Relaxed crystal structures

CaGaAs (Pnma), relaxed in r2SCAN:
{"group": "Pnma", "cell": {"a": 7.298, "b": 4.459, "c": 8.617}, "sites": [["Ca", "4c", 0.1243, 0.25, 0.1687], ["Ga", "4c", 0.4907, 0.25, 0.9308], ["As", "4c", 0.1584, 0.25, 0.8253]]}

K3Ga2As2 (Immm), relaxed in r2SCAN:
{"group": "Immm", "cell": {"a": 4.044, "b": 5.313, "c": 19.28}, "sites": [["K", "2a", 0, 0, 0], ["K", "4j", 0.5, 0, 0.1856], ["Ga", "4i", 0, 0, 0.4377], ["As", "4j", 0.5, 0, 0.366]]}

Ga4SbAs3 (P-43m), relaxed in r2SCAN:
{"group": "P-43m", "cell": {"a": 5.786}, "sites": [["Ga", "4e", 0.2583, 0.2583, 0.2583], ["Sb", "1a", 0, 0, 0], ["As", "3c", 0, 0.5, 0.5]]}

Rb3Ga2As2 (Immm), relaxed in r2SCAN:
{"group": "Immm", "cell": {"a": 4.076, "b": 5.628, "c": 19.803}, "sites": [["Rb", "2a", 0, 0, 0], ["Rb", "4j", 0.5, 0, 0.1855], ["Ga", "4i", 0, 0, 0.439], ["As", "4j", 0.5, 0, 0.3694]]}
